Relaxed point defects in SrCaU2O8 (R-3m)

Each is one defect in a periodic cell, named by the atoms that it adds and removes. Nearby atoms may have rearranged, and its site needn't be the most stable one. Unless it was free, the lattice is the bulk crystal's, which may come from another functional.

Ir in place of one Sr atom (Ca7IrO56Sr6U14, charge +1), loosely relaxed in r2SCAN:
84
Lattice="-9.7438 3.3754 0 -1.9488 10.1261 0 -1.9488 -1.1251 -12.0576" pbc="T T T"
Sr -9.802 5.553 -12.054
Sr -7.706 8.988 -12.055
Sr -11.728 9.088 -12.053
O -3.5 -0.238 -10.961
O -10.148 3.148 -10.962
O -5.847 3.375 -10.957
O -7.803 6.731 -10.958
O -11.709 6.766 -10.959
O -3.893 7.212 -10.962
O -9.723 10.132 -10.958
O -3.898 2.175 -9.517
O -7.861 2.287 -9.512
O -9.761 5.56 -9.509
O -5.787 5.667 -9.515
O -11.74 9.046 -9.509
O -7.73 9.021 -9.51
U -5.846 3.376 -8.996
U -7.789 6.746 -8.985
U -11.704 6.75 -8.986
O -3.898 9.003 -9.016
U -9.74 10.135 -8.984
U -9.786 3.359 -8.93
U -3.895 6.795 -8.931
U -5.813 10.099 -8.93
O -5.878 1.136 -8.496
O -7.773 4.522 -8.498
O -3.895 4.47 -8.506
O -9.743 7.876 -8.536
O -1.957 1.164 -8.407
O -5.875 7.853 -8.402
O -11.658 11.236 -8.409
O -9.704 3.404 -6.966
O -5.841 3.383 -7.036
O -1.949 3.412 -7.025
O -7.823 6.749 -7.021
O -3.892 6.692 -6.971
O -9.724 10.099 -7.021
O -5.896 10.152 -6.968
Ca -5.848 1.126 -6.028
Ca -1.959 1.141 -6.028
Ca -7.778 4.513 -6.049
Ca -3.897 4.49 -6.019
Ca -9.746 7.887 -6.037
Ca -5.866 7.865 -6.008
Ca -11.685 11.236 -6.029
O -7.749 2.226 -5.09
O -9.752 5.685 -5.086
O -3.941 8.973 -5.092
O -3.92 2.279 -5.036
O -5.82 5.629 -5.035
O -11.695 8.965 -5.032
O -7.803 8.995 -5.02
O -7.769 4.525 -3.655
O -11.687 11.212 -3.65
O -1.986 1.141 -3.647
O -9.749 7.907 -3.551
O -5.871 7.856 -3.558
O -7.767 11.242 -3.561
O -3.901 4.501 -3.521
U -3.904 2.242 -3.072
U -7.832 2.278 -3.127
U -9.749 5.582 -3.126
U -5.855 5.632 -3.071
U -1.94 5.627 -3.071
U -7.798 9.002 -3.061
U -3.859 9.018 -3.127
O -9.747 3.374 -3.041
O -1.904 3.331 -2.547
O -5.914 3.357 -2.546
O -7.857 6.711 -2.541
O -3.883 6.817 -2.547
O -5.785 10.091 -2.544
O -9.746 10.202 -2.539
O -3.921 2.245 -1.098
O -9.752 5.164 -1.094
O -5.842 5.647 -1.097
O -1.935 5.612 -1.097
O -7.797 9.002 -1.098
O -3.497 9.229 -1.095
O -10.143 12.615 -1.096
Sr -1.916 3.29 -0.004
Sr -5.939 3.39 0
Sr -3.842 6.824 -0.003
Ir -1.95 10.125 0

Ir in place of one Sr atom (Ca7IrO56Sr6U14, charge +3, atomic moments summing to 1.9 μB), loosely relaxed in r2SCAN:
84
Lattice="-9.7438 3.3754 0 -1.9488 10.1261 0 -1.9488 -1.1251 -12.0576" pbc="T T T"
Sr -9.8 5.563 -12.055
Sr -7.882 2.274 -12.044
Sr -11.728 9.085 -12.041
O -3.403 -0.292 -11.09
O -10.186 3.15 -11.011
O -3.915 7.248 -11.011
O -5.842 3.373 -10.939
O -7.803 6.729 -10.944
O -11.715 6.77 -10.946
O -9.716 10.132 -10.949
O -3.894 2.1 -9.532
O -7.879 2.289 -9.499
O -9.776 5.534 -9.497
O -5.764 5.692 -9.499
O -11.768 9.072 -9.501
O -7.66 9.053 -9.53
O -3.912 9.013 -9.051
U -5.847 3.372 -8.986
U -11.701 6.75 -8.987
U -7.783 6.746 -8.986
U -9.743 10.143 -8.987
U -9.788 3.365 -8.916
U -3.896 6.794 -8.918
U -5.824 10.105 -8.889
O -9.726 7.89 -8.582
O -5.873 1.13 -8.465
O -3.893 4.44 -8.514
O -7.769 4.526 -8.503
O -1.969 1.142 -8.386
O -5.858 7.877 -8.376
O -11.688 11.257 -8.408
O -9.709 3.409 -6.959
O -5.836 3.386 -7.039
O -1.931 3.416 -7.039
O -3.892 6.681 -6.966
O -7.825 6.759 -7.034
O -9.741 10.093 -7.036
O -5.89 10.15 -6.925
Ca -7.772 4.519 -6.071
Ca -5.846 1.126 -6.028
Ca -1.955 1.146 -6.021
Ca -3.895 4.481 -6.017
Ca -9.746 7.897 -6.042
Ca -5.869 7.859 -5.988
Ca -11.687 11.232 -6.038
O -7.752 2.228 -5.135
O -9.749 5.696 -5.094
O -3.933 8.968 -5.101
O -3.899 2.285 -5.024
O -5.816 5.619 -5.026
O -11.71 8.961 -5.02
O -7.805 8.991 -5.021
O -1.954 1.121 -3.651
O -7.783 4.501 -3.683
O -11.672 11.235 -3.673
O -5.872 7.852 -3.556
O -7.768 11.248 -3.593
O -3.915 4.488 -3.476
O -9.748 7.938 -3.545
U -7.817 2.273 -3.172
U -3.899 2.234 -3.073
U -9.745 5.584 -3.141
U -5.859 5.633 -3.075
U -1.939 5.628 -3.072
U -7.794 9.006 -3.074
U -3.853 9.013 -3.144
O -9.729 3.365 -3.009
O -1.874 3.305 -2.558
O -7.877 6.686 -2.559
O -3.865 6.844 -2.561
O -5.762 10.089 -2.559
O -5.981 3.325 -2.529
O -9.747 10.277 -2.526
O -3.926 2.246 -1.111
O -5.838 5.649 -1.115
O -1.927 5.607 -1.113
O -7.798 9.005 -1.12
O -9.726 5.129 -1.048
O -3.455 9.227 -1.049
O -10.238 12.669 -0.969
Ir 0 0.001 -0.001
Sr -1.913 3.292 -0.017
Sr -3.841 6.815 -0.003
Sr -5.759 10.105 -0.014

Ir in place of one Sr atom (Ca7IrO56Sr6U14, charge -1), loosely relaxed in r2SCAN:
84
Lattice="-9.7438 3.3754 0 -1.9488 10.1261 0 -1.9488 -1.1251 -12.0576" pbc="T T T"
Ir -4.79 8.485 -11.285
O -3.873 0.08 -11.042
O -3.813 6.732 -11.048
O -9.678 3.417 -10.863
O -5.862 3.364 -10.927
O -7.854 6.71 -10.918
O -11.697 6.75 -10.925
O -9.746 10.123 -10.918
O -3.924 8.988 -9.556
O -3.915 2.232 -9.458
O -5.82 5.646 -9.465
O -11.716 8.997 -9.452
O -7.771 8.999 -9.46
O -7.785 2.228 -9.418
O -9.767 5.648 -9.394
U -9.733 3.389 -8.961
U -5.847 3.361 -8.957
U -11.698 6.742 -8.956
U -3.909 6.726 -8.958
U -7.784 6.762 -8.958
U -9.762 10.127 -8.947
U -5.873 10.126 -8.949
O -7.769 4.512 -8.457
O -5.849 1.11 -8.429
O -1.974 1.086 -8.445
O -3.903 4.479 -8.444
O -9.747 7.905 -8.447
O -11.734 11.254 -8.449
O -5.832 7.884 -8.348
O -9.735 3.38 -6.999
O -5.846 3.369 -6.992
O -1.948 3.366 -6.997
O -3.889 6.723 -6.969
O -7.807 6.753 -6.998
O -9.76 10.134 -6.986
O -5.863 10.144 -6.957
Ca -1.962 1.106 -6.023
Ca -7.788 4.506 -6.029
Ca -3.897 4.509 -6.024
Ca -9.741 7.873 -6.025
Ca -5.816 7.894 -6.004
Ca -7.786 11.246 -6.016
Ca -11.716 11.253 -6.024
O -7.785 2.246 -5.075
O -3.898 2.273 -5.069
O -9.746 5.615 -5.087
O -5.843 5.648 -5.082
O -11.681 8.995 -5.085
O -7.786 8.99 -5.07
O -3.882 9.008 -5.058
O -1.975 1.135 -3.619
O -7.768 4.518 -3.63
O -3.899 4.552 -3.622
O -9.739 7.864 -3.625
O -5.824 7.891 -3.595
O -11.687 11.225 -3.623
O -7.759 11.236 -3.608
U -7.79 2.257 -3.112
U -3.901 2.26 -3.099
U -9.742 5.617 -3.121
U -5.839 5.646 -3.11
U -1.941 5.629 -3.114
U -7.777 8.988 -3.1
U -3.842 9.036 -3.062
O -9.755 3.366 -2.754
O -5.822 3.39 -2.635
O -1.981 3.391 -2.633
O -7.77 6.763 -2.625
O -3.887 6.799 -2.562
O -9.726 10.101 -2.631
O -5.808 10.113 -2.555
O -9.753 5.654 -1.215
O -9.718 12.365 -1.207
O -3.923 2.269 -1.124
O -5.852 5.626 -1.129
O -1.936 5.623 -1.138
O -7.79 8.978 -1.123
O -3.759 9.082 -0.989
Sr -5.913 3.375 -0.011
Sr -1.934 3.369 -0.045
Sr -7.845 6.689 -0.011
Sr -3.901 6.749 -0.004
Sr -9.733 10.148 -0.046
Sr -5.845 10.119 -0.001

Ir in place of one Sr atom (Ca7IrO56Sr6U14, atomic moments summing to 0.9 μB), loosely relaxed in r2SCAN:
84
Lattice="-9.7438 3.3754 0 -1.9488 10.1261 0 -1.9488 -1.1251 -12.0576" pbc="T T T"
Ir -4.735 8.519 -11.291
O -3.866 0.015 -11.088
O -3.864 6.774 -11.098
O -5.862 3.362 -10.911
O -11.702 6.745 -10.917
O -7.833 6.72 -10.907
O -9.753 10.122 -10.909
O -9.679 3.416 -10.846
O -3.912 2.197 -9.47
O -5.782 5.67 -9.47
O -11.757 9.016 -9.47
O -7.737 9.014 -9.465
O -3.914 8.994 -9.536
O -7.786 2.225 -9.399
O -9.764 5.647 -9.385
U -5.846 3.36 -8.953
U -11.695 6.739 -8.96
U -7.778 6.771 -8.957
U -9.717 3.398 -8.945
U -3.9 6.722 -8.935
U -9.762 10.131 -8.947
U -5.87 10.132 -8.921
O -7.751 4.526 -8.47
O -9.75 7.925 -8.475
O -5.833 1.104 -8.422
O -1.986 1.078 -8.436
O -3.901 4.471 -8.444
O -5.811 7.898 -8.354
O -11.751 11.245 -8.44
O -9.722 3.388 -7
O -5.845 3.368 -7
O -1.94 3.368 -7.012
O -3.887 6.711 -6.961
O -7.808 6.766 -7.011
O -9.762 10.136 -6.997
O -5.862 10.148 -6.943
Ca -1.957 1.111 -6.006
Ca -7.783 4.51 -6.018
Ca -3.896 4.502 -6.006
Ca -9.743 7.877 -6.018
Ca -5.816 7.894 -5.989
Ca -7.79 11.247 -5.998
Ca -11.711 11.253 -6.008
O -7.784 2.246 -5.078
O -3.898 2.274 -5.069
O -9.746 5.618 -5.091
O -5.848 5.645 -5.085
O -11.681 8.993 -5.086
O -7.791 8.989 -5.074
O -3.881 9.007 -5.061
O -1.974 1.127 -3.618
O -7.772 4.516 -3.626
O -3.902 4.553 -3.616
O -9.743 7.865 -3.621
O -5.826 7.89 -3.6
O -11.693 11.227 -3.621
O -7.759 11.232 -3.601
U -7.793 2.257 -3.117
U -3.905 2.256 -3.098
U -9.742 5.617 -3.126
U -5.844 5.643 -3.11
U -1.944 5.627 -3.113
U -7.783 8.986 -3.102
U -3.843 9.035 -3.063
O -9.761 3.363 -2.751
O -5.826 3.386 -2.635
O -1.984 3.383 -2.633
O -7.772 6.762 -2.626
O -3.892 6.804 -2.564
O -9.734 10.104 -2.631
O -5.805 10.105 -2.558
O -9.75 5.646 -1.211
O -9.727 12.37 -1.204
O -3.93 2.262 -1.121
O -5.858 5.621 -1.126
O -1.946 5.612 -1.135
O -7.803 8.978 -1.121
O -3.748 9.09 -0.979
Sr -1.942 3.355 -0.058
Sr -9.75 10.144 -0.058
Sr -5.91 3.374 -0.02
Sr -7.839 6.697 -0.021
Sr -3.916 6.733 -0.034
Sr -5.871 10.111 -0.03

Ir in place of one Sr atom (Ca7IrO56Sr6U14, charge +2, atomic moments summing to 0.9 μB), loosely relaxed in r2SCAN:
84
Lattice="-9.7438 3.3754 0 -1.9488 10.1261 0 -1.9488 -1.1251 -12.0576" pbc="T T T"
Sr -7.714 8.987 -12.053
O -3.499 -0.236 -10.97
O -10.177 3.112 -11.016
O -7.8 6.727 -10.955
O -11.706 6.764 -10.953
O -3.875 7.259 -11.016
O -9.719 10.133 -10.954
O -5.844 3.378 -10.948
O -3.892 2.171 -9.509
O -7.88 2.298 -9.516
O -9.758 5.523 -9.52
O -5.76 5.687 -9.524
O -7.719 9.016 -9.505
O -11.756 9.061 -9.514
U -5.842 3.377 -8.989
U -7.783 6.745 -8.986
U -11.706 6.75 -8.984
O -3.891 9.001 -9.039
U -9.741 10.134 -8.986
U -9.782 3.359 -8.917
U -3.892 6.796 -8.919
U -5.81 10.099 -8.926
O -9.747 7.865 -8.559
O -5.884 1.138 -8.503
O -7.758 4.527 -8.495
O -3.892 4.474 -8.498
O -1.95 1.152 -8.403
O -5.858 7.855 -8.395
O -11.667 11.242 -8.402
O -9.697 3.403 -6.956
O -5.835 3.378 -7.035
O -1.946 3.409 -7.03
O -3.888 6.692 -6.959
O -7.82 6.756 -7.029
O -9.725 10.093 -7.029
O -5.896 10.154 -6.969
Ca -7.769 4.514 -6.056
Ca -5.845 1.125 -6.029
Ca -1.957 1.141 -6.031
Ca -3.893 4.489 -6.015
Ca -9.745 7.887 -6.043
Ca -5.869 7.862 -6.002
Ca -11.68 11.234 -6.027
O -7.742 2.222 -5.09
O -9.749 5.682 -5.103
O -3.941 8.972 -5.103
O -3.912 2.282 -5.029
O -5.817 5.62 -5.03
O -11.692 8.969 -5.03
O -7.803 8.999 -5.024
O -1.971 1.133 -3.657
O -7.779 4.519 -3.664
O -11.687 11.226 -3.654
O -5.882 7.849 -3.563
O -9.746 7.9 -3.564
O -7.754 11.239 -3.553
O -3.888 4.511 -3.502
U -3.898 2.243 -3.074
U -7.824 2.276 -3.135
U -9.745 5.582 -3.145
U -5.854 5.631 -3.073
U -1.931 5.625 -3.076
U -7.797 8.998 -3.07
U -3.856 9.016 -3.142
O -9.746 3.375 -3.02
O -5.916 3.361 -2.555
O -9.746 10.202 -2.551
O -1.881 3.313 -2.546
O -7.879 6.689 -2.535
O -3.88 6.852 -2.54
O -5.757 10.079 -2.544
O -3.917 2.242 -1.106
O -5.838 5.649 -1.104
O -1.932 5.612 -1.107
O -7.793 8.998 -1.112
O -10.139 12.614 -1.09
O -9.762 5.117 -1.045
O -3.463 9.262 -1.048
Ir -0.001 -0.001 -0.003
Sr -1.921 3.297 0
Sr -5.923 3.388 -0.008
Sr -7.849 6.683 0.001
Sr -3.84 6.819 -0.004
Sr -9.767 10.204 -0.003
